Relaxed structures from a DFT study of hexafluoroacetylacetone (enol) adsorbed on bare Ge(100), with buckled dimers (p(2×2))

They can include metastable forms and reference structures, such as a clean host or a free molecule. Learned potentials proposed many of the starting structures, and made any amorphous part.

A slab (C5F6Ge56H18O2), relaxed in r2SCAN+rVV10 with the first 32 atoms held:
87
Lattice="11.3135 0 0 0 11.3135 0 0 0 31" pbc="T T F"
H 3.683 0.842 5.007
H 9.322 0.855 5
H 4.815 1.974 5.007
H 10.459 1.992 5
H 0.855 3.665 5
H 6.498 3.683 5.007
H 1.992 4.802 5
H 7.63 4.815 5.007
H 3.665 6.511 5
H 9.34 6.498 5.007
H 4.802 7.649 5
H 10.472 7.63 5.007
H 0.842 9.34 5.007
H 6.511 9.322 5
H 1.974 10.472 5.007
H 7.649 10.459 5
Ge 2.828 0 5.938
Ge 8.485 0 5.938
Ge 0 2.828 5.938
Ge 5.657 2.828 5.938
Ge 2.828 5.657 5.938
Ge 8.485 5.657 5.938
Ge 0 8.485 5.938
Ge 5.657 8.485 5.938
Ge 1.414 1.414 7.353
Ge 7.071 1.414 7.353
Ge 4.243 4.243 7.353
Ge 9.899 4.243 7.353
Ge 1.414 7.071 7.353
Ge 7.071 7.071 7.353
Ge 4.243 9.899 7.353
Ge 9.899 9.899 7.353
Ge 11.305 0.011 8.754
Ge 8.524 2.787 8.754
Ge 2.784 2.874 8.766
Ge 0.019 5.642 8.764
Ge 5.642 5.667 8.753
Ge 2.861 8.447 8.757
Ge 8.457 8.515 8.762
Ge 5.663 11.311 8.769
Ge 4.221 1.448 10.103
Ge 7.088 4.227 10.068
Ge 9.9 7.088 10.093
Ge 1.43 9.889 10.082
Ge 9.926 1.402 10.248
Ge 4.243 7.04 10.245
Ge 7.06 9.909 10.249
Ge 1.395 4.256 10.281
Ge 8.523 5.606 11.437
Ge 5.671 2.844 11.488
Ge 0.045 8.469 11.475
Ge 2.835 11.305 11.481
Ge 8.473 0.022 11.693
Ge 11.3 2.815 11.736
Ge 2.825 5.668 11.737
Ge 5.628 8.493 11.677
Ge 7.1 6.972 12.941
Ge 9.96 9.87 13.025
Ge 1.568 1.438 13.075
Ge 7.105 1.559 13.071
Ge 4.178 4.076 13.086
Ge 9.732 4.202 13.055
Ge 1.432 7.22 13.074
Ge 4.092 9.845 13.071
Ge 4.965 0.673 13.827
Ge 6.333 4.863 13.891
Ge 0.802 10.592 13.908
Ge 10.845 6.094 14.142
Ge 9.085 7.841 14.081
Ge 3.275 2.355 14.688
Ge 8.087 3.22 14.707
Ge 2.446 8.844 14.73
O 8.763 8.066 15.927
F 1.836 5.336 16.187
C 10.943 6.186 16.196
F 6.279 6.786 16.286
F 0.204 3.908 16.353
O 0.184 7.452 16.516
C 8.618 6.903 16.603
H 10.759 8.072 16.596
C 0.609 5.147 16.705
C 9.578 5.975 16.747
C 7.258 6.754 17.232
H 9.359 5.064 17.289
F 7.122 5.603 17.899
F 0.733 5.162 18.039
F 6.999 7.761 18.076

A slab (C5F6Ge56H18O2), relaxed in r2SCAN+rVV10 with the first 32 atoms held:
87
Lattice="11.3135 0 0 0 11.3135 0 0 0 31" pbc="T T F"
H 3.683 0.842 5.007
H 9.322 0.855 5
H 4.815 1.974 5.007
H 10.459 1.992 5
H 0.855 3.665 5
H 6.498 3.683 5.007
H 1.992 4.802 5
H 7.63 4.815 5.007
H 3.665 6.511 5
H 9.34 6.498 5.007
H 4.802 7.649 5
H 10.472 7.63 5.007
H 0.842 9.34 5.007
H 6.511 9.322 5
H 1.974 10.472 5.007
H 7.649 10.459 5
Ge 2.828 0 5.938
Ge 8.485 0 5.938
Ge 0 2.828 5.938
Ge 5.657 2.828 5.938
Ge 2.828 5.657 5.938
Ge 8.485 5.657 5.938
Ge 0 8.485 5.938
Ge 5.657 8.485 5.938
Ge 1.414 1.414 7.353
Ge 7.071 1.414 7.353
Ge 4.243 4.243 7.353
Ge 9.899 4.243 7.353
Ge 1.414 7.071 7.353
Ge 7.071 7.071 7.353
Ge 4.243 9.899 7.353
Ge 9.899 9.899 7.353
Ge 11.298 0.011 8.763
Ge 8.529 2.781 8.767
Ge 2.788 2.872 8.751
Ge 0.006 5.651 8.756
Ge 5.653 5.657 8.768
Ge 2.86 8.45 8.763
Ge 8.448 8.525 8.756
Ge 5.672 11.305 8.754
Ge 4.231 1.44 10.064
Ge 7.097 4.21 10.104
Ge 9.884 7.095 10.084
Ge 1.421 9.884 10.093
Ge 1.387 4.258 10.244
Ge 7.067 9.926 10.249
Ge 9.914 1.389 10.278
Ge 4.256 7.053 10.251
Ge 2.812 0.046 11.43
Ge 5.644 2.819 11.491
Ge 8.488 5.667 11.478
Ge 11.271 8.513 11.478
Ge 0.007 2.837 11.718
Ge 2.838 5.632 11.697
Ge 5.682 8.473 11.682
Ge 8.481 11.299 11.746
Ge 1.591 1.465 13.026
Ge 1.35 7.109 13.004
Ge 4.188 9.961 12.952
Ge 7.104 1.562 13.087
Ge 4.199 4.09 13.082
Ge 9.737 4.192 13.068
Ge 7.211 7.1 13.066
Ge 9.861 9.736 13.096
Ge 6.341 4.962 13.848
Ge 4.954 0.749 13.904
Ge 10.532 6.338 13.886
Ge 2.256 9.069 14.141
Ge 0.527 10.843 14.069
Ge 3.219 2.419 14.703
Ge 8.037 3.271 14.685
Ge 8.873 8.057 14.715
O 0.475 11.172 15.924
F 4.661 8.08 15.968
C 2.564 9.168 16.163
F 2.916 6.849 16.368
O 3.277 10.381 16.366
H 2.622 11.084 16.488
C 3.482 8.049 16.617
C 0.345 10.104 16.729
C 1.25 9.12 16.864
F 9.339 10.512 16.864
H 1.042 8.301 17.541
C 10.421 10.183 17.593
F 3.749 8.101 17.928
F 10.161 9.031 18.225
F 10.564 11.14 18.528

A slab (C5F6Ge56H18O2), relaxed in r2SCAN+rVV10 with the first 32 atoms held:
87
Lattice="11.3135 0 0 0 11.3135 0 0 0 31" pbc="T T F"
H 3.683 0.842 5.007
H 9.322 0.855 5
H 4.815 1.974 5.007
H 10.459 1.992 5
H 0.855 3.665 5
H 6.498 3.683 5.007
H 1.992 4.802 5
H 7.63 4.815 5.007
H 3.665 6.511 5
H 9.34 6.498 5.007
H 4.802 7.649 5
H 10.472 7.63 5.007
H 0.842 9.34 5.007
H 6.511 9.322 5
H 1.974 10.472 5.007
H 7.649 10.459 5
Ge 2.828 0 5.938
Ge 8.485 0 5.938
Ge 0 2.828 5.938
Ge 5.657 2.828 5.938
Ge 2.828 5.657 5.938
Ge 8.485 5.657 5.938
Ge 0 8.485 5.938
Ge 5.657 8.485 5.938
Ge 1.414 1.414 7.353
Ge 7.071 1.414 7.353
Ge 4.243 4.243 7.353
Ge 9.899 4.243 7.353
Ge 1.414 7.071 7.353
Ge 7.071 7.071 7.353
Ge 4.243 9.899 7.353
Ge 9.899 9.899 7.353
Ge 11.305 0.007 8.755
Ge 8.528 2.787 8.752
Ge 2.794 2.86 8.763
Ge 0 5.654 8.768
Ge 5.649 5.67 8.755
Ge 2.869 8.448 8.754
Ge 8.438 8.529 8.768
Ge 5.67 11.297 8.763
Ge 4.229 1.422 10.091
Ge 7.097 4.229 10.067
Ge 9.868 7.096 10.106
Ge 1.435 9.883 10.078
Ge 9.913 1.387 10.247
Ge 4.27 7.066 10.247
Ge 1.396 4.257 10.251
Ge 7.048 9.915 10.279
Ge 5.705 2.809 11.435
Ge 8.478 5.642 11.493
Ge 0.013 8.488 11.479
Ge 2.852 11.271 11.467
Ge 8.493 0.008 11.724
Ge 11.287 2.84 11.697
Ge 2.817 5.683 11.682
Ge 5.643 8.481 11.743
Ge 1.452 1.348 12.995
Ge 7.119 1.588 13.04
Ge 4.306 4.191 12.951
Ge 9.744 4.196 13.088
Ge 7.219 7.105 13.086
Ge 1.446 7.213 13.068
Ge 9.854 9.738 13.07
Ge 4.078 9.864 13.081
Ge 10.619 6.34 13.844
Ge 6.41 4.954 13.902
Ge 0.687 10.532 13.89
Ge 5.177 0.522 14.073
Ge 3.414 2.25 14.124
Ge 8.07 3.219 14.717
Ge 8.931 8.036 14.684
Ge 2.412 8.877 14.714
O 5.477 0.372 15.911
F 2.164 4.553 15.867
C 3.425 2.557 16.132
F 1.074 2.737 16.343
O 4.608 3.336 16.312
C 2.232 3.398 16.557
C 4.438 0.349 16.745
C 3.454 1.263 16.867
F 4.789 9.345 17.046
H 5.038 3.034 17.122
H 2.672 1.067 17.59
C 4.526 10.488 17.7
F 2.274 3.72 17.861
F 3.402 10.307 18.407
F 5.532 10.677 18.576

A slab (C5F6Ge56H18O2), relaxed in r2SCAN+rVV10 with the first 32 atoms held:
87
Lattice="11.3135 0 0 0 11.3135 0 0 0 31" pbc="T T F"
H 3.683 0.842 5.007
H 9.322 0.855 5
H 4.815 1.974 5.007
H 10.459 1.992 5
H 0.855 3.665 5
H 6.498 3.683 5.007
H 1.992 4.802 5
H 7.63 4.815 5.007
H 3.665 6.511 5
H 9.34 6.498 5.007
H 4.802 7.649 5
H 10.472 7.63 5.007
H 0.842 9.34 5.007
H 6.511 9.322 5
H 1.974 10.472 5.007
H 7.649 10.459 5
Ge 2.828 0 5.938
Ge 8.485 0 5.938
Ge 0 2.828 5.938
Ge 5.657 2.828 5.938
Ge 2.828 5.657 5.938
Ge 8.485 5.657 5.938
Ge 0 8.485 5.938
Ge 5.657 8.485 5.938
Ge 1.414 1.414 7.353
Ge 7.071 1.414 7.353
Ge 4.243 4.243 7.353
Ge 9.899 4.243 7.353
Ge 1.414 7.071 7.353
Ge 7.071 7.071 7.353
Ge 4.243 9.899 7.353
Ge 9.899 9.899 7.353
Ge 11.311 0.003 8.768
Ge 8.514 2.798 8.764
Ge 2.789 2.869 8.754
Ge 0.011 5.65 8.753
Ge 5.644 5.671 8.767
Ge 2.872 8.44 8.767
Ge 8.446 8.521 8.753
Ge 5.663 11.305 8.752
Ge 4.221 1.43 10.075
Ge 7.082 4.233 10.102
Ge 9.887 7.091 10.076
Ge 1.444 9.874 10.104
Ge 9.912 1.401 10.25
Ge 1.405 4.274 10.244
Ge 7.038 9.905 10.237
Ge 4.259 7.052 10.28
Ge 2.839 0.009 11.486
Ge 5.607 2.85 11.458
Ge 8.472 5.698 11.461
Ge 11.304 8.483 11.486
Ge 0.026 2.822 11.683
Ge 2.818 5.65 11.738
Ge 5.657 8.501 11.73
Ge 8.488 11.281 11.676
Ge 7 1.441 12.968
Ge 9.878 4.317 12.996
Ge 7.229 7.119 13.044
Ge 1.562 1.458 13.06
Ge 4.188 4.072 13.066
Ge 1.464 7.242 13.085
Ge 9.852 9.754 13.069
Ge 4.086 9.865 13.091
Ge 0.678 10.637 13.829
Ge 4.887 0.703 13.913
Ge 10.63 6.447 13.898
Ge 6.167 5.146 14.027
Ge 7.901 3.397 14.09
Ge 3.211 2.424 14.718
Ge 8.876 8.085 14.697
Ge 2.365 8.96 14.69
C 7.381 3.522 16.079
C 6.631 4.856 16.093
H 7.282 5.721 16.232
F 3.567 6.238 16.169
O 6.569 2.408 16.319
F 5.436 7.318 16.413
F 9.402 4.554 16.744
F 9.286 2.39 16.908
H 5.826 2.715 16.887
C 5.408 4.943 16.87
C 4.689 6.315 16.912
C 8.572 3.518 17.02
O 4.819 4.019 17.415
F 4.344 6.634 18.155
F 8.202 3.639 18.306

The free adsorbate (C5F6H2O2), relaxed in r2SCAN+rVV10:
15
C5F6H2O2
O -0.706 1.898 -0.305
C -1.037 0.74 -0.02
C -0.124 -0.348 0.083
C 1.195 -0.073 -0.147
O 1.656 1.107 -0.452
C 2.283 -1.129 -0.065
F 1.774 -2.332 0.218
F 3.165 -0.811 0.89
F 2.94 -1.212 -1.226
C -2.537 0.497 0.233
F -2.795 -0.782 0.543
F -2.961 1.263 1.243
F -3.242 0.811 -0.858
H -0.449 -1.343 0.332
H 0.837 1.713 -0.471
